Relaxed structures from a DFT study of an O vacancy near the interface of amorphous HfO2 on amorphous InGaZnO4

They can include metastable forms and reference structures, such as a clean host or a free molecule. Learned potentials proposed many of the starting structures, and made any amorphous part.

A reaction's end (Ga20H2Hf40In20O159Zn20, charge +2), relaxed in r2SCAN:
261
Lattice="11 0 0 0 11 0 0 0 26.3517" pbc="T T T"
O 7.87 1.052 0.057
O 6.03 8.418 0.121
In 1.717 9.326 0.215
O 4.413 5.679 0.417
O 5.189 0.117 0.456
Ga 0.858 4.369 0.695
O 3.411 8.256 0.671
O 10.344 5.593 0.848
In 9.527 2.167 0.852
Zn 5.207 2.055 0.969
O 0.2 7.946 1.183
O 7.635 9.775 1.542
Zn 6.952 7.509 1.585
O 7.147 5.435 1.723
In 1.874 1.056 1.848
In 4.824 9.587 1.778
In 9.697 9.549 1.874
O 0.763 10.279 1.869
Zn 7.244 0.612 2.014
O 0.766 2.874 1.976
O 1.813 5.409 1.984
In 3.64 6.577 2.125
O 3.634 2.192 2.177
Ga 8.99 5.518 2.164
O 6.582 2.44 2.344
O 8.716 7.432 2.397
O 9.242 0.899 2.648
O 9.204 3.685 2.625
Ga 0.671 6.812 2.571
O 5.296 7.771 2.781
O 3.223 10.491 2.817
Zn 2.881 3.802 2.866
Zn 6.131 4.217 2.921
O 2.039 7.803 3.292
O 5.832 10.904 3.378
O 4.444 4.886 3.498
Ga 1.684 9.645 3.576
Zn 4.248 1.022 3.673
O 10.424 5.939 3.661
Zn 8.113 2.454 3.773
In 0.048 3.846 3.76
O 10.309 9.289 3.954
O 1.232 0.63 4.062
In 9.07 7.594 4.549
In 10.197 0.383 4.563
O 1.924 3.987 4.579
In 5.755 7.322 4.73
Ga 6.837 10.444 4.805
O 7.425 6.071 4.872
O 6.773 3.282 4.984
O 7.284 8.725 4.976
O 8.187 0.699 5.22
O 10.254 2.614 5.207
O 3.851 6.661 5.287
O 3.763 1.884 5.387
O 2.221 9.532 5.453
In 3.599 4.591 5.593
In 2.027 0.709 6.003
Zn 5.522 2.132 6.041
Ga 7.148 4.71 6.07
Ga 2.989 8.008 6.137
O 5.962 0.11 6.311
O 9.913 7.494 6.476
O 0.018 10.764 6.486
O 4.734 8.519 6.763
Zn 0.336 8.82 6.776
Ga 10.734 3.06 6.919
O 5.504 4.983 6.944
Ga 7.818 0.962 7.06
O 8.395 4.808 7.419
O 1.788 7.517 7.409
Ga 4.775 10.233 7.419
O 0.105 4.764 7.51
H 3.322 10.912 7.518
O 1.137 1.923 7.598
Ga 9.746 6.064 7.569
O 6.597 2.241 7.677
O 3.058 4.409 7.655
Zn 5.512 6.969 7.662
O 9.323 2.122 7.75
O 8.47 10.583 8.079
Zn 1.71 5.76 8.213
In 10.437 0.395 8.444
O 7.159 7.293 8.598
Ga 4.777 4.374 8.724
Zn 2.262 2.988 8.784
O 0.417 9.462 8.818
In 8.001 3.343 8.957
O 5.61 10.384 9.023
O 4.6 6.213 9.205
In 7.417 9.228 9.212
O 4.186 2.669 9.327
O 10.094 6.679 9.342
Zn 5.652 1.335 9.433
H 1.89 0.725 9.519
O 6.354 4.399 9.93
Ga 1.968 9.376 9.869
O 3.624 8.683 9.968
Ga 10.526 8.353 10.053
O 2.218 0.181 10.248
O 2.097 5.672 10.184
O 7.343 1.787 10.269
O 10.302 0.909 10.434
In 6.446 6.53 10.498
Ga 3.412 6.886 10.497
O 1.599 2.79 10.635
O 9.07 3.903 10.669
O 9.045 9.205 10.664
Ga 9.636 5.639 10.821
O 1.11 8.198 11.027
O 6.385 8.731 11.033
Ga 4.865 9.831 11.042
O 5.017 0.668 11.264
In 8.53 0.533 11.407
In 3.459 1.96 11.416
Ga 1.688 4.413 11.583
O 8.218 6.462 11.624
Zn 0.748 0.67 11.75
Zn 6.832 3.233 11.667
O 10.989 5.18 11.937
O 4.691 6.674 11.864
O 3.507 3.981 12.028
In 9.78 3.236 12.58
O 0.179 10.006 12.646
In 8.53 8.447 12.66
O 4.089 9.394 12.681
O 7.936 2.102 12.892
Ga 4.542 5.16 12.878
Ga 0.961 8.381 13.011
O 2.49 1.026 13.07
O 6.235 4.44 13.111
O 8.061 10.485 13.103
O 10.748 1.594 13.248
O 1.97 6.761 13.386
O 10.339 7.475 13.362
Zn 5.412 8.232 13.393
O 1.226 3.901 13.527
Zn 7.707 5.779 13.732
O 7.102 7.589 13.824
O 9.366 4.658 14.014
Hf 0.244 5.719 14.119
Zn 3.228 10.363 14.075
Zn 10.248 10.75 14.072
Hf 1.483 2.134 14.47
Hf 7.435 0.981 14.67
O 4.267 5.529 14.67
O 1.811 8.888 14.727
O 5.681 2.268 15.086
Hf 2.975 7.167 15.224
O 4.679 8.252 15.259
Hf 5.647 4.244 15.43
O 0.687 0.358 15.517
O 8.966 10.915 15.491
O 8.479 2.402 15.71
O 7.318 5.22 15.684
O 6.086 10.839 15.723
O 2.938 2.662 15.792
O 1.657 5.668 15.787
O 0.147 2.848 15.884
O 10.217 6.047 15.9
O 3.322 10.803 15.947
Hf 9.184 4.316 16.209
Hf 4.545 1.262 16.522
Hf 10.048 1.224 16.611
Hf 5.84 9.028 16.732
Hf 1.301 9.759 16.709
O 7.533 8.078 16.904
O 2.403 7.871 17.097
O 10.81 8.286 17.126
O 5.358 4.29 17.343
Hf 1.784 3.383 17.448
Hf 0.61 6.436 17.434
O 10.885 4.354 17.637
O 10.5 10.635 17.832
O 5.088 7.41 17.866
O 5.869 1.482 18.034
O 8.303 4.652 17.966
Hf 9.046 8.786 18.13
O 3.473 2.288 18.234
Hf 6.751 6.129 18.155
O 9.33 2.02 18.314
O 2.304 10.29 18.302
O 2.118 5.166 18.524
O 5.112 9.933 18.471
O 1.028 1.982 18.582
O 7.975 10.433 18.575
Hf 3.556 8.511 18.983
Hf 5.217 3.219 19.149
O 8.116 7.215 19.188
Hf 9.838 3.822 19.311
O 10.595 6.137 19.303
Hf 6.317 0.261 19.737
Hf 9.66 0.451 19.651
Hf 2.554 0.857 19.658
O 5.843 5.307 19.696
O 1.669 7.789 19.655
O 9.985 8.925 19.974
O 6.842 2.511 20.162
O 4.553 1.283 20.351
Hf 1.399 5.784 20.357
O 8.639 4.812 20.545
O 0.513 0.186 20.59
O 4.273 7.612 20.632
O 2.988 9.936 20.59
O 0.45 4.043 20.7
O 9.685 2.239 20.773
O 4.154 3.842 20.77
O 8.108 0.191 20.938
Hf 9.269 6.731 20.899
Hf 0.803 9.135 21.023
O 2.268 2.006 21.363
O 5.981 9.932 21.428
Hf 4.689 5.73 21.567
Hf 7.547 3.546 21.727
O 0.179 7.032 21.736
Hf 0.384 2.259 21.868
O 7.901 7.845 21.853
O 2.563 5.947 21.97
Hf 4.179 9.233 22.228
Hf 4.123 2.343 22.296
O 6.524 5.21 22.276
Hf 7.89 9.792 22.394
O 2.081 8.697 22.595
O 10.07 9.559 22.569
O 4.02 0.234 22.823
O 6.158 2.427 22.866
O 8.977 5.67 22.866
O 5.08 7.396 23.076
O 4.155 4.296 23.185
O 8.702 2.918 23.275
O 0.602 0.827 23.445
Hf 1.541 6.962 23.431
O 0.406 3.415 23.512
Hf 7.269 6.727 23.548
O 8.516 0.118 24.025
O 7.25 8.763 24.123
O 3.26 2.141 24.289
Hf 9.682 4.442 24.354
Hf 10.399 10.425 24.362
O 3.963 9.274 24.504
O 6.123 0.305 24.551
Hf 7.293 2.01 24.571
O 0.115 6.026 24.603
O 2.962 6.336 24.699
Hf 4.127 0.25 24.843
O 5.911 5.855 24.872
O 0.615 8.633 24.891
Hf 1.197 2.08 24.984
Hf 3.987 4.341 25.142
O 8.503 6.37 25.264
Hf 4.591 7.423 25.268
O 8.231 3.615 25.639
O 5.568 3.071 25.703
Hf 7.278 10.025 25.778
O 10.809 0.813 25.932
O 10.743 3.348 25.911
Hf 10.173 7.278 25.865
O 9.312 9.255 25.924
O 2.252 3.704 26.008
O 2.386 0.384 26.104
Zn 6.812 4.822 26.257

A reaction's end (Ga20H2Hf40In20O159Zn20, charge +2), relaxed in r2SCAN:
261
Lattice="11 0 0 0 11 0 0 0 26.3517" pbc="T T T"
O 7.877 1.079 0.078
O 6.051 8.443 0.089
In 1.721 9.366 0.231
O 4.42 5.702 0.415
O 5.21 0.124 0.461
O 3.437 8.311 0.644
Ga 0.883 4.38 0.712
Zn 5.233 2.048 0.946
In 9.554 2.173 0.869
O 10.388 5.614 0.873
O 0.232 7.971 1.164
Zn 6.995 7.513 1.522
O 7.656 9.786 1.533
O 7.199 5.451 1.626
In 4.891 9.59 1.796
In 1.907 1.092 1.871
In 9.717 9.528 1.875
O 0.772 10.312 1.89
O 0.783 2.889 1.993
O 1.86 5.425 1.998
Zn 7.272 0.6 2.079
In 3.629 6.663 2.078
O 3.673 2.246 2.187
Ga 9.013 5.528 2.211
O 8.758 7.443 2.34
O 6.536 2.419 2.408
O 9.237 3.696 2.618
Ga 0.687 6.831 2.556
O 9.217 0.953 2.703
Zn 6.13 4.244 2.696
O 5.351 7.743 2.725
O 3.269 10.544 2.769
Zn 2.974 3.867 2.89
O 2.045 7.864 3.235
O 5.891 10.834 3.437
O 4.585 5.008 3.52
Zn 4.341 1.031 3.65
Ga 1.784 9.691 3.582
O 10.483 5.949 3.664
Zn 8.142 2.479 3.761
In 0.103 3.856 3.786
O 10.214 9.274 3.958
O 1.22 0.606 4.081
O 7.697 5.837 4.522
In 9.053 7.572 4.541
In 10.178 0.337 4.593
O 2.014 4.035 4.582
In 5.8 6.896 4.567
Ga 6.8 10.238 4.897
O 7.135 8.477 5.072
O 10.274 2.59 5.194
O 6.933 3.084 5.157
O 3.791 6.857 5.206
O 8.185 0.457 5.31
O 3.796 1.788 5.364
O 2.381 9.611 5.444
In 3.635 4.786 5.606
Ga 7.311 4.689 5.92
In 2.054 0.697 6.005
Zn 5.498 2.089 6.071
Ga 2.957 8.062 6.23
O 5.667 5.443 6.376
O 5.951 10.963 6.409
O 9.807 7.484 6.515
O 0.032 10.659 6.503
Ga 10.686 3.015 6.93
Zn 0.27 8.742 6.858
Ga 7.765 0.903 7.085
O 1.654 7.371 7.304
O 8.353 4.832 7.439
O 4.409 8.508 7.387
O 0.087 4.72 7.468
H 3.336 0.104 7.641
O 1.079 1.876 7.578
O 3.258 4.407 7.628
Ga 9.764 6.036 7.587
Ga 4.72 10.308 7.58
O 9.257 2.086 7.731
O 6.498 2.159 7.748
Zn 5.537 6.886 7.671
Zn 1.739 5.585 8.143
O 8.427 10.56 8.169
In 10.427 0.336 8.423
O 7.102 7.26 8.717
In 7.921 3.349 8.942
H 3.869 8.487 8.879
O 0.497 9.47 8.912
Zn 2.096 2.216 9.131
Ga 4.429 4.335 9.115
O 5.553 10.432 9.238
O 4.525 6.218 9.294
In 7.444 9.177 9.288
O 10.15 6.655 9.355
Zn 5.62 1.413 9.494
O 3.998 2.561 9.523
O 3.545 8.618 9.83
O 6.189 4.321 9.965
O 2.095 5.503 10.146
Ga 10.654 8.294 10.091
Ga 1.983 9.619 10.074
O 2.337 0.334 10.339
O 7.348 1.808 10.273
O 10.245 0.899 10.383
O 9.103 3.899 10.579
In 6.347 6.476 10.558
Ga 3.208 6.882 10.579
O 9.128 9.092 10.686
Ga 9.601 5.634 10.806
O 1.449 2.685 10.908
O 1.31 8.14 11.055
O 6.429 8.76 11.135
Ga 5.08 10.055 11.189
In 8.52 0.534 11.391
O 5.238 0.87 11.543
Zn 0.742 0.783 11.637
In 3.451 1.879 11.619
Ga 1.634 4.372 11.64
O 8.155 6.397 11.629
Zn 6.671 3.088 11.728
O 4.565 6.702 11.904
O 3.495 3.984 11.99
O 10.951 5.203 11.955
In 9.737 3.245 12.533
In 8.473 8.416 12.645
O 4.055 9.443 12.589
O 0.293 10.053 12.572
O 7.935 2.096 12.895
Ga 4.474 5.159 12.911
Ga 0.979 8.407 13.035
O 6.169 4.422 13.101
O 8.04 10.469 13.06
O 10.759 1.62 13.213
O 2.594 1.034 13.299
O 10.337 7.52 13.345
Zn 5.339 8.186 13.34
O 1.96 6.765 13.409
O 1.231 3.947 13.573
Zn 7.674 5.743 13.723
O 7.041 7.55 13.805
O 9.352 4.64 14.013
Zn 10.294 10.765 13.996
Hf 0.206 5.741 14.129
Zn 3.248 10.326 14.129
Hf 1.436 2.16 14.501
Hf 7.413 0.964 14.649
O 4.238 5.519 14.703
O 1.808 8.896 14.74
O 5.644 2.259 15.081
O 4.642 8.278 15.2
Hf 2.954 7.159 15.251
Hf 5.632 4.228 15.44
O 8.976 10.9 15.409
O 0.671 0.361 15.52
O 8.425 2.378 15.717
O 7.306 5.197 15.673
O 6.075 10.832 15.712
O 2.892 2.657 15.843
O 1.622 5.679 15.8
O 0.078 2.841 15.912
O 10.179 6.045 15.905
O 3.336 10.75 16.02
Hf 9.177 4.291 16.214
Hf 4.521 1.26 16.536
Hf 10.001 1.198 16.588
Hf 5.806 9.025 16.711
Hf 1.289 9.771 16.729
O 7.508 8.096 16.902
O 2.385 7.882 17.11
O 10.791 8.29 17.126
O 5.347 4.283 17.351
Hf 0.586 6.441 17.444
Hf 1.771 3.387 17.492
O 10.881 4.369 17.645
O 5.059 7.4 17.828
O 10.494 10.64 17.826
O 5.856 1.48 18.032
O 8.293 4.654 17.963
Hf 9.03 8.792 18.132
Hf 6.743 6.132 18.15
O 9.33 2.029 18.301
O 3.465 2.285 18.259
O 2.268 10.298 18.335
O 2.114 5.177 18.537
O 5.117 9.923 18.472
O 7.982 10.454 18.566
O 1.019 2.013 18.654
Hf 3.548 8.519 18.989
Hf 5.215 3.22 19.157
O 8.109 7.219 19.181
Hf 9.839 3.824 19.315
O 10.591 6.148 19.311
Hf 9.668 0.465 19.645
Hf 6.321 0.263 19.735
Hf 2.558 0.866 19.682
O 5.84 5.316 19.692
O 1.666 7.799 19.665
O 9.978 8.934 19.972
O 6.849 2.52 20.157
O 4.563 1.294 20.362
Hf 1.398 5.796 20.37
O 8.639 4.82 20.541
O 0.512 0.193 20.608
O 4.279 7.617 20.623
O 3.004 9.946 20.595
O 0.441 4.061 20.719
O 9.692 2.245 20.763
O 4.159 3.853 20.777
O 8.115 0.203 20.931
Hf 9.27 6.738 20.898
Hf 0.797 9.144 21.028
O 2.275 2.017 21.383
O 5.99 9.944 21.425
Hf 4.693 5.743 21.57
Hf 7.547 3.557 21.723
O 0.178 7.048 21.741
O 7.905 7.86 21.844
Hf 0.387 2.264 21.871
O 2.568 5.964 21.976
Hf 4.187 9.253 22.228
Hf 4.134 2.36 22.308
O 6.532 5.228 22.271
Hf 7.905 9.805 22.391
O 2.084 8.716 22.593
O 10.076 9.572 22.571
O 4.036 0.254 22.826
O 6.173 2.443 22.872
O 8.986 5.684 22.864
O 5.09 7.419 23.067
O 8.728 2.921 23.246
O 4.165 4.314 23.191
Hf 1.548 6.986 23.44
O 0.613 0.839 23.455
O 0.428 3.424 23.515
Hf 7.282 6.748 23.54
O 8.531 0.138 24.032
O 7.272 8.783 24.114
O 3.279 2.154 24.296
Hf 9.718 4.439 24.331
Hf 10.416 10.432 24.369
O 3.973 9.294 24.486
O 6.137 0.323 24.555
Hf 7.326 2.014 24.562
O 0.121 6.039 24.599
O 2.971 6.361 24.701
Hf 4.142 0.265 24.847
O 5.91 5.877 24.85
O 0.63 8.647 24.895
Hf 1.218 2.089 24.997
Hf 4.01 4.361 25.153
O 8.504 6.381 25.268
Hf 4.6 7.452 25.253
O 8.272 3.613 25.605
O 5.596 3.093 25.704
Hf 7.3 10.049 25.78
O 10.82 0.819 25.939
O 10.767 3.36 25.92
Hf 10.183 7.28 25.873
O 9.326 9.263 25.92
O 2.273 3.72 26.015
O 2.402 0.418 26.112
Zn 6.897 4.866 26.166

A reaction's end (Ga20H2Hf40In20O159Zn20, charge +2), relaxed in r2SCAN:
261
Lattice="11 0 0 0 11 0 0 0 26.3517" pbc="T T T"
O 7.859 1.088 0.078
O 5.994 8.486 0.12
In 1.677 9.395 0.228
O 4.37 5.754 0.398
O 5.141 0.177 0.454
Ga 0.857 4.412 0.718
O 3.381 8.339 0.668
O 10.341 5.632 0.838
Zn 5.142 2.09 0.948
In 9.533 2.214 0.858
O 0.196 7.975 1.185
O 7.646 9.8 1.534
O 7.181 5.549 1.584
Zn 6.928 7.596 1.604
In 1.864 1.136 1.846
In 4.816 9.639 1.788
In 9.69 9.515 1.897
O 0.731 10.338 1.884
Zn 7.24 0.653 2.011
O 0.69 2.902 1.967
O 1.802 5.456 2.039
In 3.596 6.675 2.091
O 3.607 2.302 2.219
Ga 8.986 5.586 2.184
O 6.488 2.497 2.345
O 8.71 7.48 2.393
O 9.179 3.755 2.583
Zn 6.067 4.32 2.552
Ga 0.653 6.877 2.617
O 9.142 1.026 2.738
O 5.266 7.809 2.794
O 3.233 10.629 2.795
Zn 2.946 3.932 2.958
O 1.992 7.931 3.297
O 5.871 10.935 3.321
O 4.56 5.046 3.408
Ga 1.759 9.76 3.588
Zn 4.324 1.123 3.68
Zn 8.06 2.552 3.683
O 10.424 5.969 3.673
In 0.019 3.867 3.766
O 1.136 0.643 4.037
O 10.123 9.297 3.993
In 10.097 0.357 4.602
O 1.91 3.948 4.617
O 7.555 5.858 4.584
In 5.598 6.836 4.634
In 8.923 7.59 4.583
Ga 6.708 10.239 4.779
O 3.531 6.578 5.13
O 6.987 8.479 5.074
O 10.185 2.614 5.196
O 6.942 2.986 5.172
O 8.12 0.318 5.395
O 3.753 2.014 5.43
O 2.43 9.681 5.448
In 3.511 4.541 5.779
In 1.983 0.811 5.908
Ga 7.228 4.614 5.905
Ga 2.847 7.971 6.047
O 5.492 10.926 6.027
Zn 5.548 1.961 6.111
O 5.526 5.24 6.382
O 0.041 10.737 6.52
O 9.698 7.513 6.552
Ga 10.654 3.094 6.902
O 4.535 8.162 6.94
Zn 0.152 8.805 6.895
Ga 8.018 0.857 7.146
O 1.586 7.478 7.262
Ga 5.133 9.767 7.309
O 8.283 4.755 7.426
O 1.088 1.961 7.495
O 0.011 4.793 7.491
Ga 9.609 6.057 7.624
O 6.625 1.939 7.733
Zn 5.569 6.672 7.707
H 3.007 10.528 7.71
O 9.346 2.09 7.802
O 3.07 4.401 7.862
H 3.157 0.046 8.243
Zn 1.642 5.769 8.179
O 8.633 10.512 8.237
In 10.613 0.427 8.547
O 7.196 7.16 8.652
Zn 2.21 2.831 8.762
O 0.451 9.449 8.914
O 5.805 10.23 8.864
In 7.906 3.268 8.98
O 4.127 2.407 9.291
O 4.618 6.127 9.324
In 7.565 9.083 9.266
Zn 5.691 1.142 9.382
O 10.104 6.678 9.384
Ga 4.476 4.244 9.503
O 3.638 8.728 9.985
O 6.316 4.299 10.053
Ga 10.604 8.319 10.139
Ga 1.992 9.518 10.054
O 2.05 5.778 10.158
O 2.086 0.275 10.293
O 7.278 1.746 10.372
O 10.144 0.999 10.492
Ga 3.391 6.962 10.512
O 1.554 2.812 10.61
O 9.138 3.87 10.554
In 6.458 6.473 10.569
Ga 9.655 5.592 10.824
O 9.106 9.13 10.798
O 6.432 8.654 11.047
O 1.189 8.203 11.111
O 5.036 0.482 11.153
Ga 4.889 9.678 11.165
In 3.384 1.709 11.272
O 3.764 4.024 11.431
In 8.436 0.398 11.453
Ga 1.746 4.434 11.451
Zn 0.688 0.71 11.603
O 8.238 6.368 11.673
Zn 6.78 3.06 11.779
O 0.02 5.089 11.944
O 4.662 6.672 11.897
In 9.837 3.152 12.45
O 0.253 10.083 12.653
Ga 4.469 5.072 12.78
In 8.571 8.42 12.803
O 4.102 9.283 12.779
O 8.105 2.037 12.932
O 6.132 4.307 13.1
Ga 1.006 8.452 13.065
O 2.944 1.077 13.237
O 0.169 1.785 13.203
O 8.008 10.43 13.208
O 1.776 4.095 13.361
O 1.964 6.832 13.431
O 10.405 7.476 13.359
Zn 5.414 8.07 13.458
Zn 7.673 5.633 13.615
O 7.122 7.465 13.833
O 9.442 4.598 13.934
Hf 0.28 5.702 14.063
Zn 3.361 10.351 14.195
Zn 10.735 10.979 14.178
Hf 1.886 2.366 14.341
O 4.189 5.497 14.547
Hf 7.738 0.95 14.777
O 1.841 8.946 14.796
O 5.991 2.261 15.164
Hf 2.946 7.153 15.245
O 4.695 8.13 15.297
Hf 5.484 4.182 15.425
O 9.379 0.056 15.495
O 7.21 5.139 15.54
O 1.045 0.399 15.64
O 8.849 2.469 15.742
O 3.394 2.849 15.73
O 0.644 2.901 15.8
O 1.666 5.6 15.789
O 10.217 6.072 15.809
O 6.459 10.859 15.89
O 3.872 10.643 16.03
Hf 9.04 4.443 16.143
Hf 4.797 1.289 16.553
Hf 10.431 1.429 16.731
Hf 5.705 9.136 16.737
Hf 1.176 9.688 16.791
O 7.397 8.114 16.958
O 2.285 7.827 17.11
O 10.69 8.248 17.154
Hf 1.933 3.462 17.369
O 5.364 4.394 17.369
Hf 0.536 6.396 17.393
O 10.808 4.281 17.54
O 8.221 4.758 17.929
O 4.971 7.482 17.917
O 10.529 10.661 17.86
O 5.975 1.561 18.114
Hf 8.95 8.804 18.148
O 3.523 2.322 18.219
Hf 6.642 6.218 18.166
O 1.067 1.946 18.323
O 9.347 2.021 18.345
O 2.316 10.281 18.263
O 2.064 5.202 18.502
O 5.109 9.992 18.559
O 7.959 10.466 18.644
Hf 3.505 8.549 19.019
Hf 5.234 3.295 19.187
O 8.052 7.259 19.212
Hf 9.787 3.863 19.274
O 10.557 6.125 19.26
Hf 2.566 0.879 19.611
Hf 9.601 0.478 19.655
O 5.77 5.403 19.727
O 1.634 7.834 19.693
Hf 6.298 0.285 19.797
O 9.945 8.914 19.983
O 6.838 2.624 20.223
Hf 1.354 5.814 20.346
O 4.552 1.336 20.357
O 0.487 0.24 20.549
O 8.598 4.864 20.504
O 0.435 4.042 20.626
O 2.959 10.011 20.593
O 4.226 7.681 20.679
O 9.659 2.285 20.78
O 4.117 3.891 20.771
Hf 9.235 6.768 20.873
O 8.077 0.247 20.993
Hf 0.748 9.189 21.032
O 2.252 2.035 21.3
O 5.966 9.958 21.476
Hf 4.644 5.782 21.583
O 0.134 7.035 21.726
Hf 0.37 2.277 21.841
Hf 7.568 3.631 21.778
O 7.907 7.876 21.879
O 2.518 5.973 21.959
Hf 4.142 9.283 22.243
Hf 4.106 2.392 22.292
O 6.479 5.266 22.279
Hf 7.87 9.827 22.423
O 2.039 8.739 22.584
O 10.072 9.604 22.562
O 4.007 0.293 22.822
O 8.916 5.617 22.844
O 6.14 2.492 22.889
O 5.053 7.454 23.09
O 4.121 4.345 23.188
O 8.703 2.906 23.3
O 0.595 0.861 23.438
Hf 1.513 7 23.42
O 0.405 3.451 23.482
Hf 7.245 6.761 23.539
O 8.505 0.127 24.05
O 7.23 8.786 24.137
O 3.236 2.187 24.28
Hf 9.693 4.448 24.341
Hf 10.398 10.459 24.369
O 3.92 9.331 24.497
O 6.112 0.329 24.555
Hf 7.269 2.04 24.582
O 0.083 6.065 24.573
O 2.935 6.396 24.687
Hf 4.11 0.301 24.845
O 5.871 5.9 24.853
O 0.603 8.668 24.898
Hf 1.191 2.126 24.973
Hf 3.983 4.396 25.15
O 8.487 6.396 25.24
Hf 4.563 7.483 25.263
O 8.249 3.626 25.643
O 5.552 3.111 25.695
Hf 7.284 10.056 25.782
O 10.79 0.854 25.923
O 10.757 3.393 25.899
Hf 10.163 7.3 25.864
O 9.305 9.27 25.918
O 2.253 3.749 26.029
O 2.363 0.453 26.109
Zn 6.915 4.931 26.139
